Relaxed point defects in K2PdSe2 (Immm)

Each is one defect in a periodic cell, named by the atoms that it adds and removes. Nearby atoms may have rearranged, and its site needn't be the most stable one. Unless it was free, the lattice is the bulk crystal's, which may come from another functional.

One Se vacancy (K38Pd19Se37, charge +2), relaxed in r2SCAN+rVV10:
94
Lattice="4.7859 -3.682 -13.1315 -9.5718 0 -11.2555 0 14.7281 3.7518" pbc="T T T"
Se -4.795 1.969 -22.51
K -2.867 0.097 -20.565
Pd -4.793 3.64 -20.643
Pd -4.792 11.024 -20.615
Se -4.802 -2.031 -18.865
K -1.871 3.691 -18.751
Se -4.793 5.285 -18.784
Se -4.812 9.446 -18.758
Se -4.801 2.046 -18.734
Se -0.015 -1.634 -16.879
K -6.664 0.008 -16.876
K -2.914 0.006 -16.858
Se -0.014 1.631 -16.881
Pd -4.795 3.693 -16.871
K -2.9 7.326 -16.902
Pd -4.795 11.034 -16.906
Se -4.792 9.464 -15.063
Pd -0.013 0.001 -15
Se -4.794 2.065 -14.993
K -7.702 3.683 -15.023
K -1.879 3.682 -15.009
Se -4.786 5.346 -15.005
Pd -0.007 7.36 -15.008
K -1.845 11.063 -14.986
K -6.632 0.017 -13.158
K 2.84 0.099 -13.195
Pd -4.794 11.043 -13.173
Se 0.019 -1.628 -13.108
K -2.918 -0.006 -13.125
Se -0.034 1.639 -13.119
Pd -4.802 3.712 -13.126
Se -0.003 5.723 -13.131
K -6.688 7.349 -13.136
K -2.88 7.352 -13.125
Se -0.004 9 -13.132
Se -4.83 2.068 -11.254
K -7.652 3.784 -11.308
Se -4.771 5.348 -11.252
Pd -0.007 7.359 -11.256
Se -4.792 9.424 -11.305
K 1.822 11.06 -11.27
Se -4.797 12.67 -11.298
Pd 0.001 0.008 -11.233
K -1.889 3.69 -11.247
K 1.855 3.686 -11.246
K -7.698 11.027 -11.24
K -1.868 11.049 -11.233
Se 0.021 -1.634 -9.355
K -6.611 -0.071 -9.382
K -2.916 -0.002 -9.388
Pd -4.817 3.705 -9.377
Se -0.014 5.727 -9.372
K 2.884 7.323 -9.377
K -6.667 7.367 -9.379
K -2.908 7.369 -9.369
Se -0.006 8.996 -9.381
Pd -4.799 11.041 -9.406
K 2.844 0.101 -9.318
Se -0.031 1.639 -9.347
Pd -0.01 -0.004 -7.472
Se -4.839 2.054 -7.517
K -1.901 3.684 -7.498
K 1.852 3.694 -7.493
Se -4.784 5.332 -7.496
Pd -0.009 7.366 -7.501
Se -4.793 9.411 -7.524
K -7.693 11.008 -7.486
K -1.891 11.048 -7.492
K 1.797 10.993 -7.497
Se -4.801 12.673 -7.532
K 2.886 7.323 -5.656
K -2.94 0.004 -5.644
Se -0.013 1.626 -5.59
Pd -4.807 3.683 -5.625
Se -0.017 5.724 -5.63
K -2.918 7.375 -5.626
Se -0.007 8.999 -5.615
Pd -4.795 11.046 -5.641
K -1.899 3.686 -3.769
Pd -0.007 7.352 -3.757
Se -4.788 9.411 -3.759
Se -4.793 12.675 -3.756
Pd -0.008 0.002 -3.712
K -1.889 11.039 -3.742
K 1.827 11.046 -3.718
Se -0.02 5.709 -1.889
K -2.931 7.373 -1.885
Se -0.007 8.97 -1.852
Se -0.011 1.65 -1.769
Se -0.01 13.106 -1.822
Pd -0.01 7.321 0.005
K -1.91 11.024 -0.003
Se -0.008 8.976 1.871
Se -0.007 13.145 1.925

One K vacancy (K37Pd19Se38, charge -1), relaxed in r2SCAN+rVV10:
94
Lattice="4.7859 -3.682 -13.1315 -9.5718 0 -11.2555 0 14.7281 3.7518" pbc="T T T"
Se -4.813 -2.095 -22.503
Se -4.813 2.093 -22.51
K -2.878 0.005 -20.898
Pd -4.792 3.71 -20.629
Se -4.768 -2.038 -18.773
Se -4.763 2.039 -18.778
K -1.877 3.674 -18.773
Se -4.767 5.337 -18.731
Se -4.781 9.376 -18.737
Se 0.011 -1.642 -16.885
K -6.644 0.012 -16.878
K -2.891 0.002 -16.944
Se 0.013 1.641 -16.885
Pd -4.768 3.67 -16.878
K -2.899 7.372 -16.87
Pd -4.792 11.017 -16.871
Pd 0.034 -0.001 -15.008
Se -4.757 2.023 -15.011
K -1.871 3.667 -15.005
Se -4.765 5.316 -15.013
Pd 0.012 7.377 -15.016
Se -4.774 9.388 -14.966
K -1.875 11.068 -15.029
K -7.661 3.676 -14.731
Se 0.048 -1.633 -13.129
K -2.872 0.02 -13.136
K 3.074 0.002 -13.126
K -6.672 0.085 -13.085
Se 0.066 1.638 -13.136
Pd -4.73 3.674 -13.127
Se 0.015 5.734 -13.141
K -6.675 7.27 -13.075
K -2.904 7.349 -13.123
Se 0.001 9.009 -13.134
Pd -4.773 11.059 -13.128
Pd 0.04 0.007 -11.255
Se -4.698 2.056 -11.25
K -1.831 3.678 -11.262
Se -4.701 5.301 -11.256
Pd 0.007 7.365 -11.255
Se -4.785 9.414 -11.25
K 1.879 11.035 -11.255
K -7.682 11.052 -11.255
K -1.875 11.057 -11.259
K 1.888 3.697 -11.242
Se -4.775 12.705 -11.248
Se 0.015 -1.626 -9.373
K -2.887 0.02 -9.382
K 2.934 0.002 -9.388
K -6.672 0.089 -9.431
Se 0.032 1.65 -9.373
Pd -4.729 3.684 -9.382
Se 0.018 5.724 -9.373
K -6.676 7.277 -9.428
K -2.905 7.348 -9.375
K 2.915 7.36 -9.354
Se -0.006 9 -9.379
Pd 4.761 11.003 -9.372
Pd -4.779 11.057 -9.378
Pd 0.023 0.014 -7.491
Se -4.762 2.036 -7.497
K -1.862 3.678 -7.507
Se -4.762 5.331 -7.496
Pd 0.008 7.363 -7.495
Se -4.782 9.407 -7.51
K -7.685 11.044 -7.495
K 1.882 11.037 -7.506
K -1.87 11.067 -7.512
Se -4.779 12.7 -7.504
K 1.906 3.678 -7.435
K -2.886 0.006 -5.628
Se 0.024 1.645 -5.599
Pd -4.773 3.683 -5.635
Se 0.014 5.725 -5.608
K -2.895 7.368 -5.621
K 2.912 7.36 -5.587
Se 0.005 9.026 -5.649
Pd -4.78 11.052 -5.635
Pd -0.014 7.395 -3.753
Se -4.78 9.415 -3.756
K 1.902 11.036 -3.755
K -1.869 11.056 -3.769
Se -4.782 12.7 -3.766
Pd -0.006 -0.028 -3.746
K -1.863 3.684 -3.739
Se -0.031 1.589 -1.868
Se -0.033 5.776 -1.875
K -2.904 7.379 -1.878
Se 0.003 9.035 -1.887
Se 0.021 13.075 -1.894
Pd -0.029 7.407 0.003
K -1.868 11.052 -0.005
Se 0.005 9.035 1.888
Se 0.003 13.058 1.873
